Relaxed structures: I4/mmm TaNi2(112) on Fm-3m TiN(100)

4 cells of TaNi2(112) on 9 of TiN(100), with [11-1] along [011]; the film is strained by +1.3% and +0.0% in the plane and −0.1% along its normal. The learned potential PET-MAD placed the film on the substrate, for up to three pairs of terminations. DFT then relaxed up to 6 Å on each side of the interface, with the rest of the substrate held and the rest of the film rigid, and the same atoms of each slab alone.

The interface (54 N, 48 Ni, 24 Ta and 54 Ti atoms), relaxed in r2SCAN+rVV10:
180
Lattice="8.9787 0 0 0 8.9787 0 0 0 36" pbc="T T F"
N 0.001 0 6.531
N 2.994 0 6.531
N 5.987 0 6.531
N 0.001 2.993 6.531
N 2.994 2.993 6.531
N 5.987 2.993 6.531
N 0.001 5.985 6.531
N 2.994 5.985 6.531
N 5.987 5.985 6.531
Ti 1.496 1.494 6.713
Ti 4.489 1.494 6.713
Ti 7.482 1.494 6.713
Ti 1.496 4.487 6.713
Ti 4.489 4.487 6.713
Ti 7.482 4.487 6.713
Ti 1.496 7.48 6.713
Ti 4.489 7.48 6.713
Ti 7.482 7.48 6.713
N 1.496 1.495 8.694
N 4.489 1.495 8.694
N 7.482 1.495 8.694
Ti 2.991 2.991 8.714
Ti 5.984 2.991 8.714
Ti 8.976 2.991 8.714
N 1.496 4.488 8.694
N 4.489 4.488 8.694
N 7.482 4.488 8.694
Ti 2.991 5.984 8.714
Ti 5.984 5.984 8.714
Ti 8.976 5.984 8.714
N 1.496 7.481 8.694
N 4.489 7.481 8.694
N 7.482 7.481 8.694
Ti 2.991 8.977 8.714
Ti 5.984 8.977 8.714
Ti 8.976 8.977 8.714
Ti 1.494 1.496 10.794
Ti 4.487 1.496 10.794
Ti 7.48 1.496 10.794
N -0.001 2.992 10.824
N 2.992 2.992 10.824
N 5.985 2.992 10.824
Ti 1.494 4.489 10.794
Ti 4.487 4.489 10.794
Ti 7.48 4.489 10.794
N -0.001 5.984 10.824
N 2.992 5.984 10.824
N 5.985 5.984 10.824
Ti 1.494 7.482 10.794
Ti 4.487 7.482 10.794
Ti 7.48 7.482 10.794
N -0.001 8.977 10.824
N 2.992 8.977 10.824
N 5.985 8.977 10.824
Ti 5.981 0 12.93
N 1.495 1.494 12.904
N 4.482 1.489 12.895
N 7.485 1.493 12.885
Ti 2.994 2.992 12.911
Ti 5.974 2.993 12.906
Ti 8.978 2.993 12.9
N 1.495 4.492 12.904
N 4.481 4.496 12.895
N 7.485 4.492 12.885
Ti 0.002 5.995 12.906
Ti 2.994 5.986 12.933
Ti 5.981 5.985 12.93
N 1.502 7.482 12.923
N 4.484 7.482 12.923
N 7.482 7.482 12.886
Ti 0.002 8.968 12.906
Ti 2.994 8.978 12.933
N 5.971 0.004 15.05
Ti 1.503 1.463 15.007
Ti 4.454 1.516 14.995
Ti 7.492 1.463 14.958
N 2.976 2.993 15.028
N 5.992 2.992 14.955
N 8.968 2.993 15.023
Ti 1.502 4.522 15.007
Ti 4.455 4.469 14.993
Ti 7.492 4.523 14.958
N 0.002 5.992 15.049
N 5.971 5.981 15.049
Ti 7.499 7.481 14.975
N 0.002 8.972 15.049
N 3.003 5.996 15.082
Ti 1.5 7.482 15.107
Ti 4.478 7.482 15.077
N 3.003 8.967 15.083
Ti 6.012 2.993 16.935
N 7.465 1.487 17.047
Ti 6.017 0.002 17.063
Ti 8.885 0.023 17.145
N 1.492 1.491 17.056
Ti 2.909 2.994 17.064
Ti 8.959 2.993 17.052
N 1.492 4.495 17.056
N 7.465 4.498 17.053
Ti 6.017 5.982 17.061
Ti 8.885 5.961 17.148
N 7.464 7.482 17.053
Ti 3.08 0.079 17.176
N 4.486 1.583 17.181
N 4.486 4.404 17.175
Ti 3.082 5.907 17.171
N 1.489 7.482 17.227
N 4.525 7.481 17.342
Ni 1.48 1.313 18.937
Ni 7.141 1.713 18.887
Ni 7.121 4.266 18.897
Ni 1.494 4.675 18.935
Ta 4.683 2.977 19.327
Ta 1.247 7.481 19.285
Ta 4.676 7.475 19.46
Ta 0.067 3.004 19.964
Ni 8.519 0.207 20.091
Ni 3.679 0.695 20.076
Ni 3.686 5.279 20.081
Ni 8.528 5.77 20.087
Ni 6.956 7.468 20.64
Ni 2.526 2.99 20.664
Ni 6.87 2.97 20.894
Ni 2.8 7.485 21.048
Ta 5.944 0.721 21.242
Ta 5.951 5.231 21.241
Ta 1.502 0.728 21.453
Ta 1.508 5.253 21.456
Ni 0.326 7.479 21.91
Ni 4.707 2.972 21.974
Ni 4.937 7.455 22.113
Ni 0.373 2.99 22.252
Ni 8.168 0.771 22.642
Ni 8.173 5.209 22.643
Ni 3.734 0.684 22.693
Ni 3.736 5.262 22.695
Ta 2.602 2.981 23.323
Ta 6.977 2.986 23.348
Ta 7.089 7.476 23.256
Ta 2.556 7.47 23.416
Ni 5.942 0.721 23.967
Ni 1.44 0.761 24.015
Ni 1.441 5.2 24.017
Ni 5.944 5.252 23.966
Ni 0.286 2.983 24.592
Ni 4.775 2.983 24.592
Ni 0.286 7.472 24.592
Ni 4.775 7.472 24.592
Ta 3.672 0.74 25.265
Ta 8.161 0.74 25.265
Ta 3.672 5.229 25.265
Ta 8.161 5.229 25.265
Ni 2.508 2.986 25.842
Ni 6.997 2.986 25.842
Ni 2.508 7.476 25.842
Ni 6.997 7.476 25.842
Ni 1.444 0.74 26.617
Ni 5.934 0.74 26.617
Ni 1.444 5.229 26.617
Ni 5.934 5.229 26.617
Ta 0.239 2.983 27.15
Ta 4.728 2.983 27.15
Ta 0.239 7.473 27.15
Ta 4.728 7.473 27.15
Ni 3.681 0.74 27.954
Ni 8.17 0.74 27.954
Ni 3.681 5.23 27.954
Ni 8.17 5.23 27.954
Ni 2.434 2.987 28.388
Ni 6.923 2.987 28.388
Ni 2.434 7.476 28.388
Ni 6.923 7.476 28.388
Ta 1.4 0.74 29.046
Ta 5.89 0.74 29.046
Ta 1.4 5.229 29.046
Ta 5.89 5.229 29.046
Ni 0.125 2.989 29.492
Ni 4.614 2.989 29.492
Ni 0.125 7.478 29.492
Ni 4.614 7.478 29.492

The strained slab of I4/mmm TaNi2(112) alone (48 Ni and 24 Ta atoms), relaxed in r2SCAN+rVV10:
72
Lattice="8.9787 0 0 0 8.9787 0 0 0 24" pbc="T T F"
Ni 1.561 0.744 6.813
Ni 6.051 0.744 6.813
Ni 1.561 5.233 6.813
Ni 6.051 5.233 6.813
Ta 0.277 2.989 7.226
Ta 4.766 2.989 7.226
Ta 0.277 7.478 7.226
Ta 4.766 7.478 7.226
Ni 3.767 0.744 7.921
Ni 8.256 0.744 7.921
Ni 3.767 5.234 7.921
Ni 8.256 5.234 7.921
Ni 2.499 2.989 8.333
Ni 6.988 2.989 8.333
Ni 2.499 7.478 8.333
Ni 6.988 7.478 8.333
Ta 1.45 0.744 9.146
Ta 5.94 0.744 9.146
Ta 1.45 5.233 9.146
Ta 5.94 5.233 9.146
Ni 0.237 2.988 9.647
Ni 4.727 2.988 9.647
Ni 0.237 7.477 9.647
Ni 4.727 7.477 9.647
Ni 3.689 0.743 10.468
Ni 8.178 0.743 10.468
Ni 3.689 5.233 10.468
Ni 8.178 5.233 10.468
Ta 2.517 2.989 11.016
Ta 7.006 2.989 11.016
Ta 2.517 7.478 11.016
Ta 7.006 7.478 11.016
Ni 1.433 0.744 11.736
Ni 5.922 0.744 11.736
Ni 1.433 5.234 11.736
Ni 5.922 5.234 11.736
Ni 0.256 2.989 12.287
Ni 4.745 2.989 12.287
Ni 0.256 7.478 12.287
Ni 4.745 7.478 12.287
Ta 3.642 0.746 12.96
Ta 8.132 0.746 12.96
Ta 3.642 5.235 12.96
Ta 8.132 5.235 12.96
Ni 2.478 2.992 13.537
Ni 6.968 2.992 13.537
Ni 2.478 7.482 13.537
Ni 6.968 7.482 13.537
Ni 1.415 0.746 14.313
Ni 5.904 0.746 14.313
Ni 1.415 5.235 14.313
Ni 5.904 5.235 14.313
Ta 0.209 2.99 14.845
Ta 4.699 2.99 14.845
Ta 0.209 7.479 14.845
Ta 4.699 7.479 14.845
Ni 3.651 0.746 15.649
Ni 8.141 0.746 15.649
Ni 3.651 5.236 15.649
Ni 8.141 5.236 15.649
Ni 2.404 2.993 16.083
Ni 6.894 2.993 16.083
Ni 2.404 7.483 16.083
Ni 6.894 7.483 16.083
Ta 1.371 0.746 16.741
Ta 5.86 0.746 16.741
Ta 1.371 5.235 16.741
Ta 5.86 5.235 16.741
Ni 0.095 2.995 17.187
Ni 4.585 2.995 17.187
Ni 0.095 7.484 17.187
Ni 4.585 7.484 17.187

The interface (54 N, 48 Ni, 24 Ta and 54 Ti atoms), relaxed in r2SCAN+rVV10:
180
Lattice="8.9787 0 0 0 8.9787 0 0 0 35.84" pbc="T T F"
N 0.001 0 6.52
N 2.994 0 6.52
N 5.987 0 6.52
N 0.001 2.993 6.52
N 2.994 2.993 6.52
N 5.987 2.993 6.52
N 0.001 5.985 6.52
N 2.994 5.985 6.52
N 5.987 5.985 6.52
Ti 1.496 1.494 6.703
Ti 4.489 1.494 6.703
Ti 7.482 1.494 6.703
Ti 1.496 4.487 6.703
Ti 4.489 4.487 6.703
Ti 7.482 4.487 6.703
Ti 1.496 7.48 6.703
Ti 4.489 7.48 6.703
Ti 7.482 7.48 6.703
N 1.496 1.495 8.684
N 4.489 1.495 8.684
N 7.482 1.495 8.684
Ti 2.991 2.991 8.704
Ti 5.984 2.991 8.704
Ti 8.976 2.991 8.704
N 1.496 4.488 8.684
N 4.489 4.488 8.684
N 7.482 4.488 8.684
Ti 2.991 5.984 8.704
Ti 5.984 5.984 8.704
Ti 8.976 5.984 8.704
N 1.496 7.481 8.684
N 4.489 7.481 8.684
N 7.482 7.481 8.684
Ti 2.991 8.977 8.704
Ti 5.984 8.977 8.704
Ti 8.976 8.977 8.704
Ti 1.494 1.496 10.784
Ti 4.487 1.496 10.784
Ti 7.48 1.496 10.784
N -0.001 2.992 10.813
N 2.992 2.992 10.813
N 5.985 2.992 10.813
Ti 1.494 4.489 10.784
Ti 4.487 4.489 10.784
Ti 7.48 4.489 10.784
N -0.001 5.984 10.813
N 2.992 5.984 10.813
N 5.985 5.984 10.813
Ti 1.494 7.482 10.784
Ti 4.487 7.482 10.784
Ti 7.48 7.482 10.784
N -0.001 8.977 10.813
N 2.992 8.977 10.813
N 5.985 8.977 10.813
N 1.497 1.486 12.896
N 4.488 1.491 12.9
N 7.479 1.488 12.89
Ti 0.009 2.991 12.903
Ti 2.986 2.998 12.907
Ti 5.983 2.971 12.905
N 1.499 4.484 12.882
N 4.489 4.482 12.892
N 7.476 4.485 12.888
Ti 0.012 5.973 12.904
Ti 2.985 5.974 12.898
Ti 5.973 5.986 12.911
N 1.492 7.482 12.893
N 4.489 7.475 12.905
N 7.478 7.477 12.896
Ti 3.004 8.971 12.907
Ti 5.983 8.975 12.877
Ti 8.962 8.978 12.919
Ti 4.518 1.435 15.003
Ti 1.498 1.502 14.989
Ti 7.451 1.483 14.987
N 5.977 2.983 15.03
Ti 1.48 4.484 14.962
Ti 4.458 4.487 14.983
Ti 7.513 4.457 14.97
N 5.982 5.971 15.01
N 8.968 5.99 15.021
Ti 1.519 7.461 14.987
Ti 4.503 7.5 15.023
Ti 7.438 7.493 15.011
N 2.986 8.969 15.045
N 8.967 8.971 15.03
N 2.993 2.983 15.053
N 8.976 2.971 15.069
N 2.992 5.972 15.073
N 5.99 8.969 15.058
Ti 8.901 0.006 17.048
N 7.482 4.473 16.982
Ti 6.008 5.929 17.029
N 1.48 7.477 17.035
N 1.478 1.486 17.062
N 4.492 1.481 17.088
Ti 2.985 2.998 17.117
Ti 5.988 2.979 17.081
N 4.493 4.469 17.095
Ti 0.01 5.979 17.073
N 4.499 7.467 17.127
Ti 2.975 8.968 17.11
N 7.461 1.495 17.184
Ti 0.032 2.989 17.173
N 1.482 4.479 17.174
Ti 2.959 5.921 17.204
N 7.462 7.46 17.216
Ti 5.969 0.019 17.517
Ni 7.482 4.555 18.798
Ni 1.661 1.398 18.92
Ni 4.922 6.917 18.918
Ni 1.175 7.611 18.866
Ni 4.487 1.846 18.965
Ni 4.504 4.401 19.048
Ni 0.812 5.052 19.403
Ni 8.456 0.498 19.501
Ta 7.436 7.07 19.543
Ni 3.596 8.676 19.487
Ta 6.988 2.438 19.871
Ni 6.041 0.161 20.212
Ta 2.513 3.319 20.191
Ta 2.76 6.447 20.25
Ni 6.202 5.082 20.689
Ni 1.601 0.004 20.816
Ni 0.391 2.325 21.057
Ni 4.943 2.634 21.196
Ni 0.457 6.895 21.18
Ni 5.008 7.207 21.28
Ta 8.429 4.69 21.593
Ta 8.278 0.173 21.848
Ta 3.812 0.433 21.764
Ta 4.077 4.842 21.967
Ni 7.206 2.499 22.423
Ni 7.226 6.886 22.386
Ni 2.728 2.619 22.546
Ni 2.751 7.214 22.583
Ni 6.051 0.26 23.023
Ni 1.631 4.875 22.982
Ni 1.593 0.422 23.186
Ni 6.216 4.681 23.164
Ta 0.452 2.585 23.703
Ta 0.46 7.021 23.729
Ta 4.984 2.52 23.77
Ta 4.995 7.063 23.77
Ni 3.84 0.308 24.375
Ni 8.329 0.308 24.375
Ni 3.84 4.798 24.375
Ni 8.329 4.798 24.375
Ni 2.712 2.552 25.06
Ni 7.202 2.552 25.06
Ni 2.712 7.041 25.06
Ni 7.202 7.041 25.06
Ta 1.576 0.306 25.65
Ta 6.066 0.306 25.65
Ta 1.576 4.795 25.65
Ta 6.066 4.795 25.65
Ni 0.454 2.551 26.303
Ni 4.944 2.551 26.303
Ni 0.454 7.04 26.303
Ni 4.944 7.04 26.303
Ni 3.802 0.306 26.938
Ni 8.291 0.306 26.938
Ni 3.802 4.795 26.938
Ni 8.291 4.795 26.938
Ta 2.664 2.55 27.626
Ta 7.153 2.55 27.626
Ta 2.664 7.039 27.626
Ta 7.153 7.039 27.626
Ni 1.54 0.308 28.273
Ni 6.029 0.308 28.273
Ni 1.54 4.797 28.273
Ni 6.029 4.797 28.273
Ni 0.33 2.554 28.837
Ni 4.819 2.554 28.837
Ni 0.33 7.043 28.837
Ni 4.819 7.043 28.837
Ta 3.795 0.307 29.339
Ta 8.284 0.307 29.339
Ta 3.795 4.796 29.339
Ta 8.284 4.796 29.339

The strained slab of I4/mmm TaNi2(112) alone (48 Ni and 24 Ta atoms), relaxed in r2SCAN+rVV10:
72
Lattice="8.9787 0 0 0 8.9787 0 0 0 24" pbc="T T F"
Ni 4.986 1.899 6.802
Ni 0.497 2.976 6.802
Ni 4.987 6.387 6.802
Ni 0.496 7.465 6.802
Ni 8.508 0.617 7.289
Ni 4.018 4.257 7.289
Ni 8.507 5.106 7.288
Ni 4.019 8.746 7.289
Ta 2.701 2.221 7.784
Ta 7.191 2.653 7.785
Ta 2.701 6.711 7.785
Ta 7.191 7.143 7.785
Ni 1.65 0 8.388
Ni 6.14 0.386 8.388
Ni 1.65 4.49 8.387
Ni 6.139 4.875 8.388
Ni 0.467 2.321 9.09
Ni 4.956 2.554 9.09
Ni 0.467 6.809 9.09
Ni 4.956 7.043 9.09
Ta 3.825 0.216 9.668
Ta 8.315 0.17 9.668
Ta 3.825 4.706 9.668
Ta 8.314 4.659 9.668
Ni 7.173 2.373 10.311
Ni 2.684 2.503 10.311
Ni 7.173 6.862 10.312
Ni 2.684 6.993 10.311
Ni 6.041 0.148 10.947
Ni 1.551 0.239 10.946
Ni 6.041 4.637 10.947
Ni 1.551 4.729 10.946
Ta 0.423 2.447 11.615
Ta 4.912 2.429 11.614
Ta 0.423 6.936 11.614
Ta 4.913 6.919 11.615
Ni 3.781 0.195 12.228
Ni 8.27 0.195 12.228
Ni 3.781 4.684 12.228
Ni 8.27 4.684 12.228
Ni 2.653 2.438 12.913
Ni 7.143 2.438 12.913
Ni 2.653 6.927 12.913
Ni 7.143 6.927 12.913
Ta 1.517 0.192 13.503
Ta 6.007 0.192 13.503
Ta 1.517 4.682 13.503
Ta 6.007 4.682 13.503
Ni 0.395 2.438 14.156
Ni 4.885 2.438 14.156
Ni 0.395 6.927 14.156
Ni 4.885 6.927 14.156
Ni 3.743 0.192 14.791
Ni 8.232 0.192 14.791
Ni 3.743 4.682 14.791
Ni 8.232 4.682 14.791
Ta 2.605 2.436 15.479
Ta 7.094 2.436 15.479
Ta 2.605 6.926 15.479
Ta 7.094 6.926 15.479
Ni 1.481 0.194 16.126
Ni 5.97 0.194 16.126
Ni 1.481 4.684 16.126
Ni 5.97 4.684 16.126
Ni 0.271 2.44 16.69
Ni 4.76 2.44 16.69
Ni 0.271 6.93 16.69
Ni 4.76 6.93 16.69
Ta 3.736 0.193 17.193
Ta 8.225 0.193 17.193
Ta 3.736 4.683 17.193
Ta 8.225 4.683 17.193

The interface (54 N, 48 Ni, 24 Ta and 54 Ti atoms), relaxed in r2SCAN+rVV10:
180
Lattice="8.9787 0 0 0 8.9787 0 0 0 38.4" pbc="T T F"
N 0.001 0 7.689
N 2.994 0 7.689
N 5.987 0 7.689
N 0.001 2.993 7.689
N 2.994 2.993 7.689
N 5.987 2.993 7.689
N 0.001 5.985 7.689
N 2.994 5.985 7.689
N 5.987 5.985 7.689
Ti 1.496 1.494 7.872
Ti 4.489 1.494 7.872
Ti 7.482 1.494 7.872
Ti 1.496 4.487 7.872
Ti 4.489 4.487 7.872
Ti 7.482 4.487 7.872
Ti 1.496 7.48 7.872
Ti 4.489 7.48 7.872
Ti 7.482 7.48 7.872
N 1.496 1.495 9.853
N 4.489 1.495 9.853
N 7.482 1.495 9.853
Ti 2.991 2.991 9.873
Ti 5.984 2.991 9.873
Ti 8.976 2.991 9.873
N 1.496 4.488 9.853
N 4.489 4.488 9.853
N 7.482 4.488 9.853
Ti 2.991 5.984 9.873
Ti 5.984 5.984 9.873
Ti 8.976 5.984 9.873
N 1.496 7.481 9.853
N 4.489 7.481 9.853
N 7.482 7.481 9.853
Ti 2.991 8.977 9.873
Ti 5.984 8.977 9.873
Ti 8.976 8.977 9.873
Ti 1.494 1.496 11.953
Ti 4.487 1.496 11.953
Ti 7.48 1.496 11.953
N -0.001 2.992 11.982
N 2.992 2.992 11.982
N 5.985 2.992 11.982
Ti 1.494 4.489 11.953
Ti 4.487 4.489 11.953
Ti 7.48 4.489 11.953
N -0.001 5.984 11.982
N 2.992 5.984 11.982
N 5.985 5.984 11.982
Ti 1.494 7.482 11.953
Ti 4.487 7.482 11.953
Ti 7.48 7.482 11.953
N -0.001 8.977 11.982
N 2.992 8.977 11.982
N 5.985 8.977 11.982
N 4.481 1.496 14.041
N 4.481 4.489 14.041
N 4.48 7.481 14.05
N 7.487 7.482 14.034
Ti 0.008 0.006 14.082
Ti 2.986 0.002 14.09
Ti 5.98 0 14.064
N 1.492 1.499 14.085
N 7.489 1.498 14.063
Ti 0.007 2.992 14.076
Ti 2.983 2.993 14.083
Ti 5.978 2.993 14.075
N 1.492 4.486 14.086
N 7.489 4.487 14.063
Ti 0.008 5.979 14.082
Ti 2.986 5.983 14.089
Ti 5.981 5.984 14.064
N 1.495 7.482 14.087
Ti 4.471 1.506 16.127
N 5.987 2.993 16.124
Ti 4.471 4.48 16.128
N 5.982 5.991 16.122
Ti 4.453 7.482 16.122
Ti 7.532 7.482 16.111
N 5.983 8.973 16.122
N 2.984 0.001 16.21
N 8.978 0.01 16.215
Ti 7.494 1.498 16.181
N 2.98 2.993 16.224
Ti 7.495 4.488 16.181
N -0.001 5.976 16.215
N 2.985 5.985 16.21
Ti 1.472 7.482 16.21
Ti 1.492 1.496 16.266
N 8.976 2.993 16.25
Ti 1.492 4.49 16.267
Ti 5.914 2.993 18.112
Ti 5.97 6.072 18.13
Ti 5.97 8.893 18.131
N 4.523 1.474 18.241
N 4.523 4.511 18.241
N 7.47 7.482 18.193
N 7.41 1.485 18.337
Ti 3.124 2.993 18.293
N 7.41 4.501 18.337
Ti 3.099 6.028 18.268
Ti 8.885 6.028 18.285
Ti 3.099 8.936 18.269
Ti 8.885 8.936 18.285
N 1.511 1.467 18.361
Ti 8.877 2.993 18.41
N 1.511 4.519 18.361
N 1.45 7.482 18.399
N 4.516 7.482 18.402
Ta 6.539 1.284 20.332
Ta 6.539 4.703 20.332
Ni 0.787 7.483 20.335
Ta 1.653 1.205 20.39
Ta 1.652 4.782 20.39
Ni 4.998 7.483 20.359
Ni 4.845 2.994 20.782
Ni 0.157 2.993 20.912
Ni 8.569 0.542 21.497
Ni 4.076 0.682 21.457
Ni 4.076 5.306 21.457
Ni 8.569 5.445 21.497
Ta 7.188 7.483 21.742
Ta 2.795 7.483 21.805
Ta 2.857 2.994 22.172
Ta 7.263 2.994 22.309
Ni 6.258 0.634 22.819
Ni 6.258 5.354 22.819
Ni 1.786 0.66 22.867
Ni 1.786 5.33 22.867
Ni 0.462 7.484 22.984
Ni 4.949 7.483 23.027
Ni 5.044 2.994 23.337
Ni 0.622 2.995 23.372
Ta 3.984 0.705 23.999
Ta 8.471 0.696 24.019
Ta 3.984 5.283 23.999
Ta 8.471 5.293 24.019
Ni 2.727 7.483 24.416
Ni 7.199 7.484 24.383
Ni 2.832 2.993 24.65
Ni 7.334 2.993 24.716
Ni 6.221 0.741 25.336
Ni 6.221 5.247 25.336
Ni 1.736 0.737 25.352
Ni 1.736 5.25 25.351
Ta 0.563 2.994 25.873
Ta 5.053 2.994 25.873
Ta 0.563 7.484 25.873
Ta 5.053 7.484 25.873
Ni 3.95 0.753 26.618
Ni 8.439 0.753 26.618
Ni 3.95 5.243 26.618
Ni 8.439 5.243 26.618
Ni 2.747 2.997 27.144
Ni 7.237 2.997 27.144
Ni 2.747 7.486 27.144
Ni 7.237 7.486 27.144
Ta 1.68 0.749 27.865
Ta 6.169 0.749 27.865
Ta 1.68 5.238 27.865
Ta 6.169 5.238 27.865
Ni 0.467 2.995 28.315
Ni 4.956 2.995 28.315
Ni 0.467 7.485 28.315
Ni 4.956 7.485 28.315
Ni 3.956 0.75 29.281
Ni 8.445 0.75 29.281
Ni 3.956 5.24 29.281
Ni 8.445 5.24 29.281
Ta 2.759 2.99 29.658
Ta 7.248 2.99 29.658
Ta 2.759 7.479 29.658
Ta 7.248 7.479 29.658
Ni 1.639 0.738 30.299
Ni 6.129 0.738 30.299
Ni 1.639 5.228 30.299
Ni 6.129 5.228 30.299
Ni 0.494 2.973 30.706
Ni 4.984 2.973 30.706
Ni 0.494 7.462 30.706
Ni 4.984 7.462 30.706

The strained slab of I4/mmm TaNi2(112) alone (48 Ni and 24 Ta atoms), relaxed in r2SCAN+rVV10:
72
Lattice="8.9787 0 0 0 8.9787 0 0 0 24" pbc="T T F"
Ta 6.208 0.736 6.807
Ta 1.718 0.764 6.806
Ta 6.208 5.225 6.806
Ta 1.718 5.253 6.806
Ni 0.694 3.029 7.281
Ni 5.183 2.961 7.281
Ni 5.183 7.449 7.281
Ni 0.694 7.518 7.281
Ni 3.973 0.708 7.881
Ni 8.462 0.791 7.881
Ni 3.972 5.198 7.881
Ni 8.462 5.28 7.881
Ta 2.844 2.968 8.491
Ta 7.333 3.021 8.491
Ta 2.844 7.457 8.491
Ta 7.333 7.51 8.491
Ni 1.708 0.688 9.202
Ni 6.198 0.813 9.203
Ni 1.708 5.177 9.202
Ni 6.197 5.302 9.202
Ni 0.567 2.927 9.796
Ni 5.056 3.062 9.795
Ni 0.567 7.417 9.795
Ni 5.056 7.552 9.795
Ta 8.431 0.723 10.497
Ta 3.942 0.777 10.497
Ta 8.431 5.212 10.497
Ta 3.942 5.266 10.497
Ni 2.789 3.03 11.029
Ni 7.278 2.958 11.03
Ni 7.278 7.447 11.029
Ni 2.788 7.519 11.029
Ni 6.186 0.724 11.768
Ni 1.697 0.775 11.768
Ni 6.186 5.213 11.768
Ni 1.697 5.265 11.768
Ta 0.54 2.995 12.344
Ta 5.029 2.995 12.344
Ta 0.54 7.484 12.344
Ta 5.029 7.484 12.344
Ni 3.926 0.754 13.089
Ni 8.416 0.754 13.089
Ni 3.926 5.243 13.089
Ni 8.416 5.243 13.089
Ni 2.724 2.997 13.615
Ni 7.213 2.997 13.615
Ni 2.724 7.487 13.615
Ni 7.213 7.487 13.615
Ta 1.657 0.749 14.336
Ta 6.146 0.749 14.336
Ta 1.657 5.238 14.336
Ta 6.146 5.238 14.336
Ni 0.444 2.996 14.786
Ni 4.933 2.996 14.786
Ni 0.444 7.485 14.786
Ni 4.933 7.485 14.786
Ni 3.932 0.751 15.752
Ni 8.422 0.751 15.752
Ni 3.932 5.24 15.752
Ni 8.422 5.24 15.752
Ta 2.735 2.99 16.129
Ta 7.225 2.99 16.129
Ta 2.735 7.479 16.129
Ta 7.225 7.479 16.129
Ni 1.616 0.739 16.77
Ni 6.105 0.739 16.77
Ni 1.616 5.228 16.77
Ni 6.105 5.228 16.77
Ni 0.471 2.973 17.177
Ni 4.96 2.973 17.177
Ni 0.471 7.463 17.177
Ni 4.96 7.463 17.177
